Relaxed surfaces of Sn2KBrI4 (Cmcm)

Miller indices refer to the conventional cell with roughly a = 6.3 Å, b = 14.6 Å, c = 16.0 Å. A slab's termination, or an adsorbate's site, needn't be the most stable one. Unless it was free, the lattice is the bulk crystal's, which may come from another functional.

A (110) slab (4 Br, 16 I, 4 K and 8 Sn atoms), relaxed in r2SCAN:
32
Lattice="7.9595 0 0 0 15.9974 0 0 0 25.4051" pbc="T T F"
I 0.635 0.794 7.729
I 0.635 7.205 7.729
K 2.01 3.999 8.246
I 4.635 1.801 9.031
I 4.635 6.197 9.031
Sn 3.37 9.144 8.952
Br 2.595 11.998 8.95
Sn 3.37 14.852 8.952
I 6.068 9.906 10.067
I 6.068 14.09 10.067
Sn 7.213 0.981 10.294
Sn 7.213 7.017 10.294
Br 7.874 3.999 10.634
K 0.635 11.998 11.521
I 2.145 8.743 11.555
I 2.145 15.253 11.555
I 6.193 0.745 13.85
I 6.193 7.254 13.85
K 7.703 3.999 13.884
Br 0.464 11.998 14.771
Sn 1.125 8.98 15.111
Sn 1.125 15.016 15.111
I 2.27 1.907 15.338
I 2.27 6.092 15.338
I 3.703 9.8 16.374
I 3.703 14.196 16.374
Sn 4.968 1.146 16.453
Br 5.743 3.999 16.455
Sn 4.968 6.853 16.453
K 6.328 11.998 17.159
I 7.703 8.792 17.676
I 7.703 15.204 17.676

A (110) slab (4 Br, 16 I, 4 K and 8 Sn atoms), relaxed in r2SCAN with the first 16 atoms held:
32
Lattice="7.9595 0 0 0 15.9974 0 0 0 26.5354" pbc="T T F"
I 0.796 0.785 11.254
I 0.796 7.213 11.254
K 2.062 3.999 11.803
Br 2.874 11.998 12.156
Sn 3.553 8.969 12.451
Sn 3.553 15.027 12.451
I 4.674 1.873 12.938
I 4.674 6.125 12.938
I 6.191 9.872 13.597
I 6.191 14.124 13.597
Sn 7.312 0.97 14.084
Sn 7.312 7.028 14.084
Br 0.032 3.999 14.379
K 0.844 11.998 14.732
I 2.109 8.784 15.282
I 2.109 15.212 15.282
I 0.767 8.915 7.359
I 0.767 15.082 7.359
Br 1.414 3.999 8.633
Sn 2.344 1.048 8.686
Sn 2.344 6.951 8.686
K 2.316 11.998 8.91
I 4.509 9.122 9.584
I 4.509 14.874 9.584
I 6.356 1.123 16.952
I 6.356 6.876 16.952
K 0.589 3.999 17.626
Sn 0.562 9.047 17.849
Sn 0.562 14.949 17.849
Br 1.492 11.998 17.903
I 2.138 0.916 19.177
I 2.138 7.083 19.177

A (001) slab (2 Br, 8 I, 2 K and 4 Sn atoms), relaxed in r2SCAN with the first 6 atoms held:
16
Lattice="6.3424 0 0 3.1712 7.3005 0 0 0 29.4312" pbc="T T F"
I 6.342 0.827 11.526
K 6.342 3.675 13.653
Br 3.171 4.51 13.653
I 6.342 0.827 15.779
Sn 3.171 5.251 16.682
I 6.342 5.055 16.867
I 3.171 6.478 7.748
Sn 6.342 1.97 8.872
I 3.171 2.294 8.858
Sn 3.171 5.115 10.463
I 6.342 5.073 10.46
I 3.171 2.191 18.485
Sn 6.342 2.111 18.685
I 3.171 6.497 19.594
Br 6.342 2.995 21.5
K 3.171 3.635 21.559

A (130) slab (6 Br, 24 I, 6 K and 12 Sn atoms), relaxed in r2SCAN:
48
Lattice="11.9919 0 0 0 15.9974 0 0 0 27.7091" pbc="T T F"
Br 6.908 11.998 8.41
Sn 7.654 9.172 8.595
Sn 7.654 14.824 8.595
I 8.658 1.839 9.197
I 8.658 6.16 9.197
I 0.758 0.721 9.893
I 0.758 7.278 9.893
I 5.216 8.692 10.024
I 5.216 15.304 10.024
K 1.785 3.999 10.758
I 9.288 9.908 10.909
I 9.288 14.088 10.909
Sn 10.278 1.08 11.501
Sn 10.278 6.919 11.501
K 5.562 11.998 11.458
Br 2.196 11.998 11.704
Br 10.853 3.999 12.21
Sn 2.511 8.954 12.232
Sn 2.511 15.042 12.232
K 11.211 11.998 13.068
I 3.267 1.906 13.24
I 3.267 6.093 13.24
I 7.543 0.855 13.703
I 7.543 7.144 13.703
I 0.171 8.853 14.007
I 0.171 15.143 14.007
I 4.447 9.904 14.469
I 4.447 14.092 14.469
K 8.495 3.999 14.641
Sn 5.203 0.956 15.477
Sn 5.203 7.043 15.477
Br 8.853 11.998 15.499
Br 5.518 3.999 16.005
Sn 9.428 9.078 16.208
Sn 9.428 14.918 16.208
K 2.152 3.999 16.251
I 10.418 1.909 16.8
I 10.418 6.09 16.8
K 5.929 11.998 16.951
I 2.498 0.693 17.685
I 2.498 7.306 17.685
I 6.956 8.719 17.816
I 6.956 15.277 17.816
I 11.048 9.837 18.512
I 11.048 14.159 18.512
Sn 0.06 1.173 19.114
Sn 0.06 6.826 19.114
Br 0.806 3.999 19.299

A (023) slab (6 Br, 24 I, 6 K and 12 Sn atoms), relaxed in r2SCAN with the first 18 atoms held:
48
Lattice="6.3424 0 0 3.1712 27.1217 0 0 0 28.1733" pbc="T T F"
I 6.342 6.636 11.781
I 3.171 13.405 12.086
Br 3.171 17.58 12.503
K 6.342 18.254 12.995
I 6.342 21.808 12.958
I 6.342 10.691 13.396
Sn 3.171 10.74 13.661
Sn 6.342 24.664 13.926
I 3.171 24.931 13.892
Sn 6.342 1.272 14.247
I 3.171 1.004 14.281
Sn 3.171 15.195 14.512
I 6.342 15.245 14.777
I 6.342 4.128 15.215
K 6.342 7.682 15.178
Br 3.171 8.356 15.671
I 3.171 12.531 16.087
I 6.342 19.3 16.392
I 6.342 7.603 7.708
Br 6.342 11.738 8.397
I 3.171 16.109 8.375
K 3.171 12.602 8.602
I 3.171 4.837 9.216
Sn 6.342 5.11 9.348
I 6.342 18.901 9.656
Sn 3.171 18.563 9.825
I 3.171 22.251 9.89
Sn 6.342 9.507 10.059
Sn 6.342 22.433 10.069
I 3.171 9.521 10.355
I 6.342 25.34 10.702
K 3.171 1.79 10.867
Br 6.342 2.27 11.567
Br 6.342 23.666 16.606
K 3.171 24.146 17.306
I 6.342 0.596 17.472
I 3.171 16.414 17.818
Sn 6.342 3.503 18.105
Sn 6.342 16.429 18.115
I 3.171 3.685 18.283
Sn 3.171 7.373 18.348
I 6.342 7.035 18.518
Sn 6.342 20.826 18.825
I 3.171 21.099 18.957
K 3.171 13.333 19.572
I 3.171 9.827 19.799
Br 6.342 14.198 19.776
I 6.342 18.333 20.465
